Relaxed point defects in AgHg3Zr4 (I4/mmm)

Each is one defect in a periodic cell, named by the atoms that it adds and removes. Nearby atoms may have rearranged, and its site needn't be the most stable one. Unless it was free, the lattice is the bulk crystal's, which may come from another functional.

One Hg vacancy (Ag8Hg23Zr32, net moment 0.2 μB), relaxed in r2SCAN:
63
Lattice="6.4006 0 8.4826 0 0 16.9652 0 -12.3687 0" pbc="T T T"
Zr 1.6 -4.633 2.121
Zr 1.6 -1.552 2.121
Hg 0 -12.355 4.241
Hg 0 -9.277 4.241
Hg 0 -6.198 4.241
Hg 0 -3.092 4.241
Zr 1.603 -10.802 6.355
Zr 1.603 -7.751 6.355
Zr 1.607 -4.621 6.354
Zr 4.794 -4.621 6.354
Zr 1.607 -1.563 6.354
Zr 4.794 -1.563 6.354
Hg 3.2 -12.364 8.483
Hg 3.2 -9.277 8.483
Ag 0.019 -6.175 8.483
Hg 3.2 -6.189 8.483
Ag 6.382 -6.175 8.483
Hg 3.2 -3.092 8.483
Ag 0.019 -0.009 8.483
Ag 6.382 -0.009 8.483
Zr 1.603 -10.802 10.611
Zr 4.798 -10.802 10.611
Zr 1.603 -7.751 10.611
Zr 4.798 -7.751 10.611
Zr 1.607 -4.621 10.611
Zr 4.794 -4.621 10.611
Zr 1.607 -1.563 10.611
Zr 4.794 -1.563 10.611
Hg 0 -12.355 12.724
Hg 3.2 -12.351 12.735
Hg 0 -9.277 12.724
Hg 0 -6.198 12.724
Hg 3.2 -6.202 12.735
Hg 0 -3.092 12.724
Ag 3.2 -3.092 12.735
Ag 3.2 -9.277 12.779
Zr 1.6 -4.633 14.844
Zr 4.8 -4.633 14.844
Zr 1.6 -1.552 14.844
Zr 4.8 -1.552 14.844
Zr 1.602 -10.797 14.888
Zr 4.799 -10.797 14.888
Zr 1.602 -7.756 14.888
Zr 4.799 -7.756 14.888
Hg 3.2 -12.323 16.965
Hg 0.016 -9.277 16.965
Hg 6.384 -9.277 16.965
Hg 3.2 -6.23 16.965
Hg 0.002 -3.092 16.965
Hg 3.2 -3.092 16.965
Hg 6.399 -3.092 16.965
Zr 1.602 -10.797 19.043
Zr 4.799 -10.797 19.043
Zr 1.602 -7.756 19.043
Zr 4.799 -7.756 19.043
Zr 4.8 -4.633 19.087
Zr 4.8 -1.552 19.087
Hg 3.2 -12.351 21.195
Ag 3.2 -9.277 21.151
Hg 3.2 -6.202 21.195
Ag 3.2 -3.092 21.195
Zr 4.798 -10.802 23.32
Zr 4.798 -7.751 23.32
